Relaxed surfaces of MgV2O5 (Cmcm)

Miller indices refer to the conventional cell with roughly a = 3.7 Å, b = 10.0 Å, c = 11.0 Å. A slab's termination, or an adsorbate's site, needn't be the most stable one. Unless it was free, the lattice is the bulk crystal's, which may come from another functional.

A (011) slab (12 Mg, 60 O and 24 V atoms, net moment 3.8 μB), relaxed in r2SCAN:
96
Lattice="7.3377 0 0 -3.6601 14.862 0 0 0 26.921" pbc="T T F"
O -0.002 13.343 7.243
O 3.679 13.209 7.279
O 3.668 10.777 8.521
O 0.007 10.78 8.559
V 3.675 12.546 8.702
V 0.001 12.649 8.658
Mg -1.795 10.209 9.016
Mg 1.802 10.192 9.006
O 1.847 8.135 9.066
O -1.846 8.153 9.071
O 1.91 5.136 9.171
O 5.439 5.134 9.164
O -1.869 12.502 9.3
O 1.878 12.524 9.299
V 0.016 4.583 9.408
V 3.693 4.647 9.546
O 0.007 2.939 9.779
O 3.653 3.015 9.885
V 1.831 6.866 10.082
V 5.501 6.886 10.088
O 0.01 14.04 10.19
O 3.682 14.029 10.173
O -0.01 6.321 10.41
O 3.668 6.326 10.516
Mg 0.007 1.26 10.709
Mg 3.668 1.251 10.728
V -1.824 13.677 10.827
V 1.849 13.687 10.824
O -1.871 10.192 11.021
O 1.87 10.185 11.008
O 1.835 0.726 11.295
O 5.509 0.74 11.285
O -1.83 7.437 11.982
O 1.819 7.434 11.977
O 1.844 12.903 12.248
O -1.822 12.901 12.255
V -1.848 9.357 12.4
V 1.832 9.357 12.391
Mg -0.004 6.861 12.608
Mg 3.661 6.873 12.63
O 0.002 4.8 12.731
O 3.657 4.796 12.748
O 3.672 1.847 12.796
O 0.007 1.854 12.789
O -0.005 9.091 12.991
O 3.659 9.066 13.014
V 1.837 1.262 13.163
V 5.512 1.271 13.152
V -0.007 3.545 13.758
V 3.655 3.536 13.769
O -1.825 10.578 13.93
O 1.848 10.603 13.907
O 1.823 2.953 14.132
O 5.496 2.96 14.125
O 1.828 0.007 14.19
O 5.51 0.011 14.173
Mg -1.826 12.808 14.313
Mg 1.846 12.796 14.291
V 0.018 10.312 14.521
V 3.676 10.311 14.53
O -0.008 6.768 14.666
O 3.663 6.766 14.673
O 0 12.232 14.939
O 3.689 12.235 14.944
O -0.005 4.08 15.626
O 3.659 4.067 15.636
O 0.041 9.477 15.9
O 3.637 9.483 15.913
V -0.006 5.992 16.094
V 3.659 5.981 16.097
Mg 1.823 3.547 16.212
Mg 5.5 3.556 16.193
O 1.839 13.343 16.405
O -1.82 13.348 16.511
O 1.826 5.64 16.748
O 5.498 5.629 16.731
V 0.007 12.782 16.833
V 3.677 12.802 16.839
O 5.514 1.792 17.036
O 1.823 1.868 17.142
V 5.475 0.16 17.375
V 1.814 0.224 17.513
O 3.629 7.145 17.622
O 0.039 7.167 17.621
O 3.598 14.533 17.75
O 0.069 14.535 17.757
Mg -0.035 9.459 17.905
Mg 3.705 9.477 17.915
O 0.016 11.516 17.85
O 3.661 11.534 17.855
V 1.833 7.122 18.219
V 5.507 7.02 18.263
O -1.837 8.889 18.362
O 1.84 8.891 18.4
O 1.829 6.46 19.642
O 5.51 6.326 19.678

A (023) slab (16 Mg, 80 O and 32 V atoms), relaxed in r2SCAN:
128
Lattice="7.3377 0 0 1.8476 18.5853 0 0 0 25.1971" pbc="T T F"
O 1.846 17.113 7.172
O 5.516 17.112 7.172
O 1.846 2.833 7.293
O 5.515 2.833 7.293
O 3.679 8.845 7.452
O 7.347 8.844 7.452
O 1.832 6.555 7.678
O 5.501 6.555 7.678
V 1.853 8.242 7.652
V 5.522 8.242 7.652
V 3.808 2.439 7.81
V 7.477 2.439 7.81
O 1.843 14.434 7.923
O 5.512 14.433 7.923
O 3.673 11.761 7.958
O 7.342 11.761 7.958
Mg 1.847 4.753 8.3
Mg 5.516 4.753 8.3
Mg 3.677 13.749 8.315
Mg 7.346 13.749 8.315
V 1.845 16.157 8.425
V 5.514 16.156 8.425
O 3.669 4.098 8.731
O 7.338 4.098 8.731
V 3.668 10.314 8.717
V 7.337 10.314 8.717
O 3.689 1.252 8.915
O 7.358 1.252 8.915
O 1.832 9.695 8.997
O 5.501 9.695 8.996
O 3.679 15.961 8.994
O 7.348 15.96 8.994
O 1.849 17.19 10.166
O 5.518 17.19 10.166
O 3.673 13.382 10.27
O 7.341 13.382 10.27
O 1.846 4.873 10.441
O 5.515 4.874 10.441
V 3.682 4.231 10.677
V 7.351 4.231 10.677
O 3.667 10.489 10.696
O 7.335 10.489 10.696
V 3.684 16.805 10.74
V 7.353 16.804 10.74
Mg 3.671 0.692 10.889
Mg 7.34 0.693 10.889
O 1.836 7.74 10.996
O 5.505 7.74 10.996
O 3.673 2.716 11.25
O 7.342 2.717 11.25
Mg 1.832 9.796 11.192
Mg 5.501 9.796 11.192
O 1.837 0.048 11.469
O 5.506 0.048 11.469
V 3.666 12.29 11.463
V 7.334 12.29 11.463
V 1.832 6.317 11.772
V 5.501 6.317 11.772
O 3.666 5.688 11.969
O 7.335 5.688 11.969
O 1.832 11.911 12.002
O 5.501 11.91 12.002
O 3.683 15.781 11.998
O 7.351 15.78 11.998
O 3.672 0.836 13.228
O 7.34 0.836 13.228
O 1.834 9.329 13.199
O 5.503 9.329 13.199
O 3.685 13.199 13.195
O 7.353 13.199 13.195
V 1.837 0.207 13.425
V 5.506 0.207 13.425
O 1.832 6.476 13.728
O 5.501 6.476 13.728
V 1.851 12.819 13.734
V 5.52 12.819 13.734
O 3.665 3.808 13.947
O 7.334 3.808 13.947
Mg 3.684 15.313 14.005
Mg 7.353 15.313 14.005
O 3.68 17.369 14.201
O 7.349 17.369 14.202
Mg 3.666 5.832 14.308
Mg 7.335 5.832 14.308
V 3.655 2.293 14.52
V 7.324 2.293 14.52
V 1.833 8.305 14.457
V 5.501 8.305 14.458
O 1.85 14.62 14.501
O 5.519 14.62 14.501
O 1.823 1.651 14.756
O 5.492 1.651 14.756
O 1.844 11.728 14.927
O 5.512 11.728 14.927
O 3.668 7.919 15.031
O 7.337 7.919 15.031
O 1.838 9.149 16.203
O 5.506 9.148 16.204
O 3.684 15.414 16.201
O 7.353 15.414 16.201
O 3.648 5.273 16.282
O 7.317 5.272 16.282
O 3.669 2.426 16.466
O 7.338 2.426 16.466
V 1.848 14.796 16.48
V 5.517 14.796 16.481
V 3.671 8.953 16.772
V 7.34 8.952 16.772
Mg 1.822 1.771 16.897
Mg 5.491 1.771 16.897
Mg 1.839 11.36 16.882
Mg 5.508 11.36 16.882
O 1.844 13.349 17.239
O 5.512 13.349 17.239
O 3.673 10.676 17.274
O 7.342 10.676 17.274
V 3.53 4.085 17.387
V 7.199 4.085 17.387
V 3.663 16.868 17.545
V 7.332 16.868 17.545
O 3.684 18.555 17.519
O 7.353 18.555 17.519
O 1.838 16.265 17.745
O 5.507 16.265 17.745
O 1.823 3.691 17.904
O 5.491 3.691 17.904
O 3.669 7.997 18.025
O 7.339 7.996 18.025

A (110) slab (8 Mg, 40 O and 16 V atoms), relaxed in r2SCAN:
64
Lattice="5.3156 0 0 0 11.0115 0 0 0 26.9904" pbc="T T F"
O 2.572 2.763 7.303
O 2.139 10.233 7.502
O 2.052 6.283 7.637
V 1.799 0.978 7.744
V 1.793 4.356 7.79
O 0.238 1.388 8.036
Mg 1.002 8.125 8.024
O 0.225 4.146 8.206
O 4.781 6.911 8.333
O 4.865 9.559 8.407
Mg 4.179 2.743 8.676
V 3.333 6.55 8.983
V 3.398 9.976 8.968
O 3.029 0.932 9.172
O 3.003 4.608 9.203
O 2.46 8.3 9.356
O 4.078 2.757 10.743
O 3.488 10.191 10.931
O 3.445 6.36 10.963
V 3.118 1.091 11.115
V 3.117 4.436 11.129
Mg 2.304 8.278 11.375
O 1.631 1.409 11.678
O 1.649 4.112 11.733
O 0.849 6.932 11.845
O 0.877 9.635 11.905
Mg 0.201 2.767 12.179
V 4.695 6.587 12.437
V 4.702 9.964 12.452
O 4.346 0.877 12.606
O 4.371 4.655 12.595
O 3.754 8.278 12.788
O 0.036 2.772 14.202
O 4.759 6.383 14.384
O 4.734 10.161 14.396
V 4.403 4.458 14.538
V 4.41 1.082 14.553
Mg 3.589 8.273 14.811
O 2.941 1.426 15.146
O 2.913 4.129 15.085
O 2.159 6.915 15.313
O 2.14 9.617 15.258
Mg 1.485 2.773 15.615
V 0.672 6.597 15.875
V 0.672 9.942 15.861
O 0.345 0.854 16.027
O 0.301 4.685 16.06
O 5.027 8.263 16.248
O 1.33 2.794 17.634
O 0.761 6.437 17.818
O 0.786 10.113 17.787
V 0.456 1.044 18.007
V 0.391 4.47 18.023
Mg 4.925 8.249 18.315
O 4.24 4.053 18.583
O 4.324 1.405 18.658
O 3.564 9.652 18.784
Mg 2.788 2.619 18.966
O 3.551 6.894 18.954
V 1.991 6.483 19.247
V 1.996 9.862 19.201
O 1.737 0.778 19.354
O 1.65 4.727 19.488
O 1.217 8.269 19.688

A (100) slab (24 Mg, 120 O and 48 V atoms), relaxed in r2SCAN:
192
Lattice="11.0115 0 0 0 19.9627 0 0 0 23.7499" pbc="T T F"
O 6.934 0.376 7.066
O 9.583 0.376 7.066
O 1.431 9.597 7.126
O 4.075 9.597 7.126
O 6.934 10.358 7.066
O 9.583 10.358 7.066
O 1.431 19.579 7.126
O 4.075 19.579 7.126
Mg 2.753 1.112 7.331
O 0.776 2.303 7.287
O 4.729 2.303 7.287
O 8.259 2.767 7.31
O 2.753 7.188 7.308
O 6.28 7.658 7.276
O 10.237 7.658 7.276
Mg 8.259 8.866 7.305
Mg 2.753 11.093 7.331
O 0.776 12.284 7.287
O 4.729 12.284 7.287
O 8.259 12.749 7.31
O 2.753 17.169 7.308
O 6.28 17.639 7.276
O 10.237 17.639 7.276
Mg 8.259 18.847 7.305
V 6.526 1.935 7.402
V 9.991 1.935 7.402
V 1.018 8.032 7.405
V 4.488 8.032 7.405
V 6.526 11.916 7.402
V 9.991 11.916 7.402
V 1.018 18.014 7.405
V 4.488 18.014 7.405
O 1.408 4.575 9.045
O 4.098 4.575 9.045
O 6.912 5.393 9.049
O 9.605 5.393 9.049
O 1.408 14.557 9.045
O 4.098 14.557 9.045
O 6.912 15.375 9.049
O 9.605 15.375 9.049
O 2.753 2.012 9.099
V 1.034 2.998 9.071
V 4.472 2.998 9.071
Mg 8.259 3.851 9.073
Mg 2.753 6.124 9.072
V 6.548 6.975 9.064
V 9.969 6.975 9.064
O 8.259 7.974 9.08
O 2.753 11.993 9.099
V 1.034 12.979 9.071
V 4.472 12.979 9.071
Mg 8.259 13.833 9.073
Mg 2.753 16.106 9.072
V 6.548 16.956 9.064
V 9.969 16.956 9.064
O 8.259 17.955 9.08
O 6.416 2.632 9.167
O 10.102 2.632 9.167
O 0.903 7.343 9.169
O 4.603 7.343 9.169
O 6.416 12.614 9.167
O 10.102 12.614 9.167
O 0.903 17.325 9.169
O 4.603 17.325 9.169
Mg 2.753 1.128 10.936
O 0.847 2.368 10.935
O 4.659 2.368 10.935
O 6.359 7.606 10.926
O 10.158 7.606 10.926
Mg 8.259 8.842 10.93
Mg 2.753 11.11 10.936
O 0.847 12.349 10.935
O 4.659 12.349 10.935
O 6.359 17.588 10.926
O 10.158 17.588 10.926
Mg 8.259 18.823 10.93
O 6.909 0.392 10.967
O 9.608 0.392 10.967
V 6.583 1.982 10.989
V 9.934 1.982 10.989
O 8.259 3.002 10.979
O 2.753 6.971 10.981
V 1.074 7.988 10.997
V 4.432 7.988 10.997
O 1.402 9.577 10.965
O 4.104 9.577 10.965
O 6.909 10.373 10.967
O 9.608 10.373 10.967
V 6.583 11.963 10.989
V 9.934 11.963 10.989
O 8.259 12.984 10.979
O 2.753 16.952 10.981
V 1.074 17.969 10.997
V 4.432 17.969 10.997
O 1.402 19.558 10.965
O 4.104 19.558 10.965
O 2.753 1.98 12.77
O 6.353 2.615 12.814
O 10.164 2.615 12.814
V 1.077 3.001 12.761
V 4.428 3.001 12.761
Mg 8.259 3.854 12.813
O 1.403 4.591 12.783
O 4.103 4.591 12.783
O 6.908 5.387 12.785
O 9.609 5.387 12.785
Mg 2.753 6.122 12.82
V 6.579 6.976 12.753
V 9.938 6.976 12.753
O 0.853 7.357 12.824
O 4.652 7.357 12.824
O 8.259 7.993 12.769
O 2.753 11.962 12.77
O 6.353 12.596 12.814
O 10.164 12.596 12.814
V 1.077 12.982 12.761
V 4.429 12.982 12.761
Mg 8.259 13.836 12.813
O 1.403 14.572 12.783
O 4.103 14.572 12.783
O 6.908 15.369 12.785
O 9.609 15.369 12.785
Mg 2.753 16.103 12.82
V 6.579 16.957 12.753
V 9.938 16.957 12.753
O 0.853 17.339 12.824
O 4.652 17.339 12.824
O 8.259 17.974 12.769
O 0.91 2.35 14.583
O 4.596 2.35 14.583
O 6.408 7.621 14.581
O 10.109 7.621 14.581
O 0.91 12.332 14.583
O 4.596 12.332 14.583
O 6.408 17.602 14.581
O 10.109 17.602 14.581
O 6.914 0.407 14.705
O 9.604 0.407 14.705
Mg 2.753 1.131 14.677
V 6.539 1.985 14.679
V 9.978 1.985 14.679
O 8.259 2.971 14.651
O 2.753 6.99 14.669
V 1.043 7.989 14.686
V 4.463 7.989 14.686
Mg 8.259 8.84 14.678
O 1.406 9.571 14.701
O 4.099 9.571 14.701
O 6.914 10.389 14.705
O 9.604 10.389 14.705
Mg 2.753 11.113 14.677
V 6.539 11.966 14.679
V 9.978 11.966 14.679
O 8.259 12.952 14.651
O 2.753 16.971 14.669
V 1.043 17.97 14.686
V 4.463 17.97 14.686
Mg 8.259 18.821 14.678
O 1.406 19.552 14.701
O 4.099 19.552 14.701
V 1.021 3.048 16.347
V 4.485 3.048 16.347
V 6.524 6.932 16.345
V 9.993 6.932 16.345
V 1.021 13.029 16.347
V 4.485 13.029 16.347
V 6.524 16.913 16.345
V 9.993 16.913 16.345
O 2.753 2.215 16.44
Mg 8.259 3.871 16.419
Mg 2.753 6.098 16.445
O 8.259 7.776 16.442
O 2.753 12.197 16.44
Mg 8.259 13.852 16.419
Mg 2.753 16.079 16.445
O 8.259 17.758 16.442
O 6.282 2.68 16.463
O 10.235 2.68 16.463
O 0.774 7.306 16.474
O 4.732 7.306 16.474
O 6.282 12.661 16.463
O 10.235 12.661 16.463
O 0.774 17.288 16.474
O 4.732 17.288 16.474
O 6.936 5.367 16.624
O 9.581 5.367 16.624
O 6.936 15.348 16.624
O 9.581 15.348 16.624
O 1.429 4.606 16.684
O 4.077 4.606 16.684
O 1.429 14.588 16.684
O 4.077 14.588 16.684
